Relaxed structures: Pbcm CaNb2O4(100) on P63/mmc YCuO2(11-20)

1 cell of CaNb2O4(100) on 1 of YCuO2(11-20), with [001] along [1-100]; the film is strained by +4.5% and −4.5% in the plane and −0.4% along its normal. The learned potential PET-MAD placed the film on the substrate, for up to three pairs of terminations. DFT then relaxed up to 6 Å on each side of the interface, with the rest of the substrate held and the rest of the film rigid, and the same atoms of each slab alone.

The interface (20 Ca, 22 Cu, 40 Nb, 124 O and 22 Y atoms), relaxed in r2SCAN+rVV10:
228
Lattice="6.0948 0 0 0 11.3472 0 0 0 60.48" pbc="T T F"
O 4.213 1.042 7.905
O 4.219 4.618 7.915
O 1.883 6.714 7.907
O 1.874 10.29 7.918
Cu 4.247 2.83 8.011
Y 6.092 5.678 7.971
Cu 1.859 8.502 8.014
Y 6.092 11.343 7.974
Y 3.046 0 9.473
Y 3.046 5.668 9.474
O 0.992 1.038 9.571
Cu 0.941 2.838 9.612
O 0.99 4.637 9.571
O 5.099 6.71 9.572
Cu 5.145 8.509 9.616
O 5.1 10.308 9.576
O 4.061 1.022 11.32
Cu 4.072 2.836 11.305
O 4.062 4.65 11.322
O 2.033 6.694 11.319
Cu 2.027 8.509 11.303
O 2.033 10.323 11.321
Y 0 0.001 11.365
Y 6.094 5.674 11.365
Y 3.047 0 13.082
O 1.016 1.024 13.082
Cu 1.016 2.837 13.082
O 1.016 4.649 13.082
Y 3.047 5.674 13.082
O 5.079 6.698 13.082
Cu 5.079 8.51 13.082
O 5.079 10.323 13.082
Y 0 0 14.842
O 4.063 1.024 14.842
Cu 4.063 2.837 14.842
O 4.063 4.649 14.842
Y 0 5.674 14.842
O 2.032 6.698 14.842
Cu 2.032 8.51 14.842
O 2.032 10.323 14.842
Y 3.047 0 16.601
O 1.016 1.024 16.601
Cu 1.016 2.837 16.601
O 1.016 4.649 16.601
Y 3.047 5.674 16.601
O 5.079 6.698 16.601
Cu 5.079 8.51 16.601
O 5.079 10.323 16.601
Y 0 0 18.361
O 4.063 1.024 18.361
Cu 4.063 2.837 18.361
O 4.063 4.649 18.361
Y 0 5.674 18.361
O 2.032 6.698 18.361
Cu 2.032 8.51 18.361
O 2.032 10.323 18.361
Y 3.047 0 20.12
O 1.016 1.024 20.12
Cu 1.016 2.837 20.12
O 1.016 4.649 20.12
Y 3.047 5.674 20.12
O 5.079 6.698 20.12
Cu 5.079 8.51 20.12
O 5.079 10.323 20.12
Cu 1.982 8.508 21.687
O 2 6.702 21.801
O 2.017 10.313 21.8
O 4.054 1.022 21.907
Cu 4.044 2.837 21.909
O 4.037 4.65 21.911
Y 6.084 5.673 21.877
Y 0.005 11.341 21.873
Cu 5.086 8.513 23.505
O 1.03 1.075 23.598
Cu 0.998 2.843 23.566
O 0.985 4.609 23.626
Y 2.996 5.688 23.712
O 5.069 6.649 23.699
O 5.097 10.378 23.705
Y 3.035 11.337 23.71
Cu 2.697 8.513 23.929
O 1.521 6.939 24.745
O 1.541 10.087 24.725
Y 6.08 0.115 25.311
Y 6.017 5.586 25.327
Cu 4.002 2.843 25.522
O 4.021 1.018 25.583
O 3.95 4.666 25.591
Nb 4.504 8.53 26.012
Nb 1.468 8.524 26.096
O 6.012 7.225 26.862
O 3.026 7.276 26.875
O 3.013 9.776 26.88
O 6.011 9.84 26.865
Ca 3.199 5.35 27.949
Ca 3.547 0.297 27.979
Nb 3.04 8.521 28.523
Nb 6.088 8.523 28.525
O 1.746 4.037 29.139
O 1.827 1.519 29.208
O 4.753 1.679 29.207
O 4.67 4.179 29.252
O 1.558 7.247 29.308
O 4.551 7.246 29.33
O 1.555 9.775 29.344
O 4.549 9.822 29.29
Nb 0.158 2.876 29.91
Nb 3.196 2.848 29.99
Ca 1.574 0.071 30.902
Ca 4.726 5.647 30.954
Nb 1.58 8.473 30.975
Nb 4.613 8.584 30.971
O 0.065 1.601 31.646
O 3.201 1.581 31.691
O 0.178 4.127 31.651
O 3.119 4.133 31.687
O 0.041 7.235 31.821
O 3.163 7.233 31.81
O 0.103 9.824 31.804
O 3.078 9.833 31.811
Nb 1.626 2.797 32.519
Nb 4.672 2.921 32.519
Ca 1.627 5.756 32.647
Ca 4.673 11.311 32.646
Nb 0.102 8.533 33.496
Nb 3.15 8.533 33.496
O 1.627 1.57 34.194
O 4.674 1.629 34.173
O 1.622 4.091 34.166
O 4.671 4.152 34.187
O 1.628 7.241 34.31
O 4.675 7.302 34.329
O 1.623 9.765 34.328
O 4.67 9.825 34.307
Nb 0.101 2.859 35.004
Nb 3.15 2.86 35.004
Ca 1.627 0.081 35.855
Ca 4.672 5.638 35.852
Nb 1.625 8.47 35.981
Nb 4.673 8.595 35.982
O 0.06 1.56 36.711
O 3.194 1.561 36.712
O 0.144 4.158 36.707
O 3.104 4.16 36.707
O 0.06 7.231 36.818
O 3.193 7.232 36.819
O 0.144 9.834 36.815
O 3.105 9.835 36.815
Nb 1.626 2.797 37.546
Nb 4.672 2.921 37.546
Ca 1.627 5.756 37.674
Ca 4.673 11.311 37.673
Nb 0.102 8.533 38.523
Nb 3.15 8.533 38.523
O 1.627 1.57 39.221
O 4.674 1.629 39.201
O 1.622 4.091 39.194
O 4.671 4.152 39.215
O 1.628 7.241 39.337
O 4.67 9.825 39.334
O 4.675 7.302 39.356
O 1.623 9.765 39.356
Nb 0.101 2.859 40.031
Nb 3.15 2.86 40.031
Ca 1.627 0.081 40.882
Ca 4.672 5.638 40.879
Nb 1.625 8.47 41.008
Nb 4.673 8.595 41.009
O 0.06 1.56 41.739
O 3.194 1.561 41.739
O 0.144 4.158 41.735
O 3.104 4.16 41.734
O 0.06 7.231 41.846
O 3.193 7.232 41.847
O 0.144 9.834 41.842
O 3.105 9.835 41.843
Nb 1.626 2.797 42.573
Nb 4.672 2.921 42.573
Ca 1.627 5.756 42.701
Ca 4.673 11.311 42.701
Nb 0.102 8.533 43.55
Nb 3.15 8.533 43.551
O 1.627 1.57 44.248
O 4.674 1.629 44.228
O 1.622 4.091 44.221
O 4.671 4.152 44.242
O 1.628 7.241 44.365
O 4.675 7.302 44.383
O 1.623 9.765 44.383
O 4.67 9.825 44.362
Nb 0.101 2.859 45.058
Nb 3.15 2.86 45.058
Ca 1.627 0.081 45.91
Ca 4.672 5.638 45.906
Nb 1.625 8.47 46.035
Nb 4.673 8.595 46.036
O 0.067 1.563 46.757
O 3.188 1.563 46.757
O 0.14 4.158 46.754
O 3.112 4.158 46.753
O 0.071 7.25 46.881
O 3.184 7.25 46.882
O 0.133 9.819 46.88
O 3.117 9.819 46.88
Nb 1.626 2.807 47.581
Nb 4.673 2.915 47.581
Ca 1.627 5.759 47.724
Ca 4.673 11.315 47.726
Nb 0.1 8.537 48.583
Nb 3.148 8.537 48.584
O 1.629 1.584 49.275
O 4.676 1.633 49.261
O 1.626 4.092 49.254
O 4.674 4.141 49.271
O 1.622 7.295 49.298
O 4.672 7.291 49.296
O 1.622 9.785 49.296
O 4.667 9.78 49.302
Nb 0.104 2.862 50.063
Nb 3.15 2.864 50.063
Ca 4.682 5.734 50.794
Ca 1.63 11.338 50.801
O 3.088 1.55 51.835
O 0.178 1.55 51.835
O 0.039 4.175 51.832
O 3.223 4.178 51.832
Nb 4.676 2.787 52.427
Nb 1.632 2.946 52.427

The strained slab of Pbcm CaNb2O4(100) alone (20 Ca, 40 Nb and 80 O atoms), relaxed in r2SCAN+rVV10:
140
Lattice="6.0948 0 0 0 11.3472 0 0 0 40.32" pbc="T T F"
Nb 1.583 8.55 6.957
Nb 4.738 8.529 6.957
O 3.15 7.268 7.638
O 3.169 9.81 7.639
O 0.125 7.288 7.653
O 0.1 9.79 7.654
Ca 3.406 0.181 9.112
Ca 2.909 5.548 9.11
Nb 3.16 8.539 9.343
Nb 0.112 8.539 9.352
O 4.672 1.683 10.111
O 1.644 4.047 10.112
O 1.762 1.532 10.156
O 4.553 4.198 10.155
O 1.675 7.253 10.157
O 4.631 7.262 10.201
O 1.689 9.815 10.202
O 4.644 9.824 10.158
Nb 0.112 2.864 10.819
Nb 3.159 2.865 10.903
Ca 1.562 0.076 11.847
Ca 4.755 5.653 11.846
Nb 1.647 8.486 11.841
Nb 4.672 8.59 11.841
O 0.051 1.599 12.551
O 3.198 1.581 12.595
O 0.172 4.129 12.551
O 3.119 4.147 12.595
O 3.2 7.24 12.686
O 0.087 7.251 12.688
O 0.136 9.825 12.689
O 3.119 9.837 12.686
Nb 1.635 2.802 13.411
Nb 4.682 2.926 13.411
Ca 1.636 5.761 13.539
Ca 4.682 11.316 13.538
Nb 0.111 8.538 14.388
Nb 3.159 8.539 14.388
O 1.637 1.575 15.085
O 4.684 1.634 15.065
O 1.632 4.096 15.058
O 4.681 4.157 15.079
O 1.637 7.246 15.202
O 4.684 7.307 15.221
O 1.632 9.771 15.22
O 4.68 9.83 15.199
Nb 0.111 2.865 15.896
Nb 3.159 2.865 15.895
Ca 1.636 0.086 16.747
Ca 4.682 5.643 16.743
Nb 1.635 8.476 16.872
Nb 4.682 8.601 16.873
O 0.07 1.565 17.603
O 3.203 1.566 17.603
O 0.154 4.164 17.599
O 3.114 4.165 17.599
O 0.069 7.237 17.71
O 3.202 7.237 17.711
O 0.154 9.839 17.706
O 3.115 9.84 17.707
Nb 1.635 2.802 18.438
Nb 4.682 2.926 18.438
Ca 1.636 5.761 18.566
Ca 4.682 11.316 18.565
Nb 0.111 8.538 19.415
Nb 3.159 8.539 19.415
O 1.637 1.575 20.113
O 4.684 1.634 20.092
O 1.632 4.096 20.085
O 4.681 4.157 20.106
O 1.637 7.246 20.229
O 4.684 7.307 20.248
O 1.632 9.771 20.247
O 4.68 9.83 20.226
Nb 0.111 2.865 20.923
Nb 3.159 2.865 20.922
Ca 1.636 0.086 21.774
Ca 4.682 5.643 21.77
Nb 1.635 8.476 21.9
Nb 4.682 8.601 21.901
O 0.07 1.565 22.63
O 3.203 1.566 22.631
O 0.154 4.164 22.626
O 3.114 4.165 22.626
O 0.069 7.237 22.737
O 3.202 7.237 22.738
O 0.154 9.839 22.734
O 3.115 9.84 22.734
Nb 1.635 2.802 23.465
Nb 4.682 2.926 23.465
Ca 1.636 5.761 23.593
Ca 4.682 11.316 23.592
Nb 0.111 8.538 24.442
Nb 3.159 8.539 24.442
O 1.637 1.575 25.14
O 4.684 1.634 25.12
O 1.632 4.096 25.113
O 4.681 4.157 25.134
O 1.637 7.246 25.256
O 4.684 7.307 25.275
O 1.632 9.771 25.275
O 4.68 9.83 25.253
Nb 0.111 2.865 25.95
Nb 3.159 2.865 25.95
Ca 1.636 0.086 26.801
Ca 4.682 5.643 26.798
Nb 1.635 8.476 26.927
Nb 4.682 8.601 26.928
O 0.077 1.568 27.648
O 3.197 1.569 27.649
O 0.149 4.163 27.646
O 3.122 4.163 27.645
O 0.08 7.255 27.772
O 3.193 7.256 27.774
O 0.142 9.824 27.771
O 3.127 9.824 27.771
Nb 1.636 2.812 28.472
Nb 4.683 2.921 28.472
Ca 1.637 5.764 28.616
Ca 4.683 11.32 28.618
Nb 0.11 8.542 29.475
Nb 3.157 8.543 29.475
O 1.635 4.098 30.146
O 1.638 1.589 30.166
O 4.685 1.638 30.152
O 4.684 4.146 30.162
O 1.632 7.3 30.19
O 4.682 7.296 30.188
O 1.631 9.79 30.187
O 4.676 9.785 30.193
Nb 0.113 2.868 30.955
Nb 3.16 2.869 30.955
Ca 4.691 5.74 31.686
Ca 1.639 11.343 31.693
O 0.187 1.556 32.727
O 3.097 1.555 32.727
O 0.049 4.181 32.724
O 3.233 4.184 32.724
Nb 4.686 2.792 33.319
Nb 1.641 2.952 33.319

The interface (20 Ca, 22 Cu, 40 Nb, 124 O and 22 Y atoms), relaxed in r2SCAN+rVV10:
228
Lattice="6.0948 0 0 0 11.3472 0 0 0 60.48" pbc="T T F"
O 4.213 1.042 7.763
O 4.219 4.618 7.772
Y 6.092 5.678 7.828
O 1.883 6.714 7.764
O 1.874 10.29 7.775
Y 6.092 11.343 7.831
Cu 4.247 2.83 7.868
Cu 1.859 8.502 7.872
Y 3.046 0 9.331
Y 3.046 5.668 9.331
O 0.992 1.038 9.429
O 0.99 4.637 9.429
O 5.099 6.71 9.43
O 5.1 10.308 9.434
Cu 0.941 2.838 9.469
Cu 5.145 8.509 9.474
Y 0 0.001 11.223
O 4.061 1.022 11.177
Cu 4.072 2.836 11.162
O 4.062 4.65 11.18
Y 6.094 5.674 11.222
O 2.033 6.694 11.177
Cu 2.027 8.509 11.161
O 2.033 10.323 11.179
Y 3.047 0 12.94
O 1.016 1.024 12.94
Cu 1.016 2.837 12.94
O 1.016 4.649 12.94
Y 3.047 5.674 12.94
O 5.079 6.698 12.94
Cu 5.079 8.51 12.94
O 5.079 10.323 12.94
Y 0 0 14.699
O 4.063 1.024 14.699
Cu 4.063 2.837 14.699
O 4.063 4.649 14.699
Y 0 5.674 14.699
O 2.032 6.698 14.699
Cu 2.032 8.51 14.699
O 2.032 10.323 14.699
Y 3.047 0 16.459
O 1.016 1.024 16.459
Cu 1.016 2.837 16.459
O 1.016 4.649 16.459
Y 3.047 5.674 16.459
O 5.079 6.698 16.459
Cu 5.079 8.51 16.459
O 5.079 10.323 16.459
Y 0 0 18.218
O 4.063 1.024 18.218
Cu 4.063 2.837 18.218
O 4.063 4.649 18.218
Y 0 5.674 18.218
O 2.032 6.698 18.218
Cu 2.032 8.51 18.218
O 2.032 10.323 18.218
Y 3.047 0 19.978
O 1.016 1.024 19.978
Cu 1.016 2.837 19.978
O 1.016 4.649 19.978
Y 3.047 5.674 19.978
O 5.079 6.698 19.978
Cu 5.079 8.51 19.978
O 5.079 10.323 19.978
Y 0.006 -0.001 21.741
O 4.077 1.031 21.713
Cu 4.055 2.84 21.683
O 4.073 4.649 21.7
Y 0.01 5.696 21.702
O 2.046 6.734 21.708
Cu 2.033 8.539 21.743
O 2.05 10.346 21.77
O 1.077 4.639 23.391
Y 3.074 5.798 23.541
O 5.141 6.706 23.504
Cu 5.188 8.498 23.495
O 5.126 10.288 23.537
O 1.028 0.99 23.555
Y 3.087 11.305 23.6
Cu 0.96 2.824 23.651
Cu 3.315 2.843 24.009
O 4.454 1.311 24.761
O 4.327 4.395 24.776
Y 0.07 5.522 25.102
O 1.857 6.771 25.105
Cu 1.93 8.564 25.198
Y 0.057 11.334 25.215
O 2.039 10.365 25.36
Nb 4.559 2.845 26.23
Nb 1.613 2.853 26.318
O 0.076 1.511 26.96
O 3.115 1.543 27.089
O 3.058 4.065 27.116
O 0.028 4.192 27.079
Ca 3.004 11.127 28.489
Nb 0.028 2.743 28.689
Nb 3.084 2.811 28.724
Ca 0.039 5.702 28.844
O 1.586 1.464 29.518
O 4.561 1.475 29.519
O 4.578 7.172 29.546
O 1.519 9.741 29.514
O 4.582 9.747 29.491
O 1.508 4.058 29.566
O 4.644 4.057 29.567
O 1.564 7.173 29.562
Nb 0.018 8.42 30.257
Nb 3.066 8.515 30.258
Ca 3.077 5.571 30.385
Ca 0.003 11.336 30.367
Nb 1.548 2.756 31.24
Nb 4.598 2.759 31.242
O 0.02 7.184 31.92
O 3.07 7.243 31.905
O 0.018 9.667 31.907
O 3.069 9.72 31.925
O 3.072 4.056 32.045
O 0.023 1.471 32.053
O 3.073 1.542 32.078
O 0.025 3.997 32.068
Nb 4.593 8.45 32.741
Nb 1.546 8.45 32.741
Ca 0.023 5.672 33.593
Ca 3.069 11.228 33.589
Nb 0.022 2.714 33.718
Nb 3.069 2.839 33.719
O 1.59 7.151 34.449
O 4.552 7.15 34.449
O 4.636 9.749 34.445
O 1.501 9.75 34.445
O 1.589 1.475 34.557
O 4.551 1.475 34.556
O 1.502 4.078 34.553
O 4.636 4.078 34.552
Nb 0.022 8.387 35.283
Nb 3.069 8.512 35.283
Ca 0.023 -0.001 35.411
Ca 3.069 5.554 35.411
Nb 1.546 2.777 36.261
Nb 4.593 2.776 36.261
O 3.071 7.219 36.938
O 0.019 9.681 36.931
O 0.024 7.16 36.958
O 3.068 9.742 36.952
O 0.024 1.484 37.075
O 3.071 1.545 37.094
O 0.019 4.009 37.093
O 3.067 4.068 37.072
Nb 4.593 8.45 37.768
Nb 1.546 8.45 37.768
Ca 0.023 5.672 38.62
Ca 3.069 11.228 38.616
Nb 0.022 2.714 38.745
Nb 3.069 2.839 38.746
O 1.59 7.151 39.476
O 4.552 7.15 39.476
O 4.636 9.749 39.472
O 1.501 9.75 39.472
O 1.589 1.475 39.584
O 4.551 1.475 39.583
O 1.502 4.078 39.58
O 4.636 4.078 39.579
Nb 0.022 8.387 40.311
Nb 3.069 8.512 40.311
Ca 0.023 -0.001 40.439
Ca 3.069 5.554 40.438
Nb 1.546 2.777 41.288
Nb 4.593 2.776 41.288
O 0.024 7.16 41.986
O 3.071 7.219 41.965
O 0.019 9.681 41.958
O 3.068 9.742 41.979
O 0.024 1.484 42.102
O 3.071 1.545 42.121
O 0.019 4.009 42.12
O 3.067 4.068 42.099
Nb 4.593 8.45 42.796
Nb 1.546 8.45 42.795
Ca 0.023 5.672 43.647
Ca 3.069 11.228 43.643
Nb 0.022 2.714 43.772
Nb 3.069 2.839 43.774
O 1.59 7.151 44.504
O 4.552 7.15 44.503
O 4.636 9.749 44.499
O 1.501 9.75 44.499
O 1.589 1.475 44.611
O 4.551 1.475 44.61
O 1.502 4.078 44.607
O 4.636 4.078 44.607
Nb 0.022 8.387 45.338
Nb 3.069 8.512 45.338
Ca 0.023 -0.001 45.466
Ca 3.069 5.554 45.465
Nb 1.546 2.777 46.315
Nb 4.593 2.776 46.315
O 0.023 7.156 47.006
O 3.071 7.221 47.002
O 0.021 9.68 46.998
O 3.068 9.745 47.002
O 0.024 1.497 47.132
O 3.072 1.549 47.137
O 0.021 4.005 47.137
O 3.067 4.056 47.131
Nb 1.546 8.451 47.821
Nb 4.593 8.452 47.822
Ca 0.023 5.666 48.681
Ca 3.07 11.238 48.678
Nb 0.022 2.724 48.777
Nb 3.07 2.833 48.777
O 1.56 1.48 49.537
O 4.581 1.482 49.538
O 1.532 4.076 49.539
O 4.603 4.078 49.538
O 1.59 7.162 49.56
O 4.551 7.162 49.559
O 1.502 9.743 49.555
O 4.637 9.743 49.556
Ca 0.023 0.084 50.441
Ca 3.068 5.473 50.446
Nb 0.022 8.411 50.375
Nb 3.069 8.493 50.374
O 0.026 7.193 52.133
O 3.074 7.151 52.105
O 3.071 9.714 52.127
O 0.023 9.757 52.105
Nb 1.549 8.457 52.696
Nb 4.595 8.456 52.696

The strained slab of Pbcm CaNb2O4(100) alone (20 Ca, 40 Nb and 80 O atoms), relaxed in r2SCAN+rVV10:
140
Lattice="6.0948 0 0 0 11.3472 0 0 0 40.32" pbc="T T F"
Nb 1.544 2.785 6.959
Nb 4.591 2.785 6.959
O 0.02 1.541 7.613
O 3.067 4.028 7.614
O 3.067 1.503 7.68
O 0.02 4.067 7.681
Nb 0.02 2.74 9.33
Nb 3.067 2.828 9.33
Ca 0.02 5.723 9.284
Ca 3.067 11.193 9.283
O 1.589 1.49 10.172
O 4.545 1.49 10.172
O 1.498 4.079 10.172
O 4.636 4.079 10.172
O 1.549 7.169 10.159
O 4.585 7.169 10.159
O 1.538 9.747 10.159
O 4.596 9.747 10.159
Nb 0.02 8.409 10.892
Nb 3.067 8.507 10.891
Ca 3.067 5.574 11.005
Ca 0.02 11.342 11.004
Nb 1.543 2.784 11.872
Nb 4.591 2.784 11.872
O 3.067 7.245 12.537
O 0.02 9.671 12.537
O 0.02 7.191 12.557
O 3.067 9.726 12.556
O 0.02 1.492 12.679
O 3.067 1.559 12.705
O 0.02 4.01 12.704
O 3.067 4.076 12.68
Nb 1.544 8.459 13.373
Nb 4.59 8.458 13.373
Ca 0.021 5.68 14.224
Ca 3.067 11.237 14.221
Nb 0.02 2.722 14.35
Nb 3.067 2.847 14.351
O 1.588 7.16 15.081
O 4.55 7.159 15.08
O 1.498 9.758 15.076
O 4.634 9.757 15.076
O 1.587 1.484 15.189
O 4.549 1.483 15.187
O 1.499 4.086 15.184
O 4.634 4.086 15.184
Nb 0.02 8.396 15.915
Nb 3.067 8.52 15.915
Ca 0.021 0.008 16.043
Ca 3.067 5.563 16.043
Nb 1.544 2.785 16.892
Nb 4.591 2.784 16.892
O 0.021 7.168 17.59
O 3.069 7.227 17.57
O 0.017 9.69 17.563
O 3.065 9.751 17.584
O 0.022 1.492 17.706
O 3.069 1.553 17.725
O 0.017 4.017 17.725
O 3.065 4.076 17.703
Nb 1.544 8.459 18.4
Nb 4.59 8.458 18.4
Ca 3.067 11.237 19.248
Ca 0.021 5.68 19.252
Nb 0.02 2.722 19.377
Nb 3.067 2.847 19.378
O 1.588 7.16 20.108
O 4.55 7.159 20.108
O 1.498 9.758 20.104
O 4.634 9.757 20.104
O 1.587 1.484 20.216
O 4.549 1.483 20.215
O 1.499 4.086 20.212
O 4.634 4.086 20.211
Nb 0.02 8.396 20.942
Nb 3.067 8.52 20.942
Ca 0.021 0.008 21.07
Ca 3.067 5.563 21.07
Nb 1.544 2.785 21.92
Nb 4.591 2.784 21.92
O 0.021 7.168 22.617
O 3.069 7.227 22.597
O 0.017 9.69 22.59
O 3.065 9.751 22.611
O 0.022 1.492 22.734
O 3.065 4.076 22.731
O 3.069 1.553 22.753
O 0.017 4.017 22.752
Nb 1.544 8.459 23.427
Nb 4.59 8.458 23.427
Ca 0.021 5.68 24.279
Ca 3.067 11.237 24.275
Nb 0.02 2.722 24.404
Nb 3.067 2.847 24.405
O 1.588 7.16 25.135
O 4.55 7.159 25.135
O 1.498 9.758 25.131
O 4.634 9.757 25.131
O 1.587 1.484 25.243
O 4.549 1.483 25.242
O 1.499 4.086 25.239
O 4.634 4.086 25.238
Nb 0.02 8.396 25.97
Nb 3.067 8.52 25.97
Ca 0.021 0.008 26.098
Ca 3.067 5.563 26.097
Nb 1.544 2.785 26.947
Nb 4.591 2.784 26.947
O 0.021 7.164 27.638
O 3.069 7.229 27.634
O 0.019 9.688 27.629
O 3.066 9.753 27.634
O 0.022 1.505 27.764
O 3.07 1.557 27.769
O 0.019 4.013 27.769
O 3.065 4.064 27.762
Nb 1.544 8.46 28.453
Nb 4.591 8.46 28.453
Ca 0.021 5.674 29.313
Ca 3.068 11.246 29.31
Nb 0.02 2.732 29.409
Nb 3.068 2.842 29.409
O 1.558 1.489 30.168
O 4.579 1.491 30.17
O 1.53 4.084 30.171
O 4.601 4.087 30.17
O 1.588 7.171 30.191
O 4.549 7.171 30.191
O 1.5 9.752 30.187
O 4.635 9.751 30.188
Nb 0.02 8.42 31.006
Nb 3.067 8.501 31.006
Ca 0.021 0.092 31.073
Ca 3.066 5.481 31.078
O 3.072 7.16 32.736
O 0.021 9.766 32.737
O 0.024 7.202 32.765
O 3.069 9.723 32.759
Nb 1.547 8.465 33.327
Nb 4.593 8.465 33.328
